Relaxed structures from a DFT study of gaseous Sb2; name: diantimony

They can include metastable forms and fragments. An ion may have rearranged or come apart. Learned potentials proposed many of the starting structures.

The neutral form of the molecule with SMILES [Sb]#[Sb] (2 Sb atoms, singlet), relaxed in ωB97X-D3(BJ):
2
pbc="F F F"
Sb 1.201 0.11 -0.027
Sb -1.201 -0.11 0.027

The cation of the molecule with SMILES [Sb]#[Sb] (2 Sb atoms, charge +1, doublet), relaxed in ωB97X-D3(BJ):
2
pbc="F F F"
Sb 1.247 0.095 -0.022
Sb -1.247 -0.095 0.022

The anion of the molecule with SMILES [Sb]#[Sb] (2 Sb atoms, charge -1, doublet), relaxed in ωB97X-D3(BJ):
2
pbc="F F F"
Sb 1.246 0.095 -0.022
Sb -1.246 -0.095 0.022
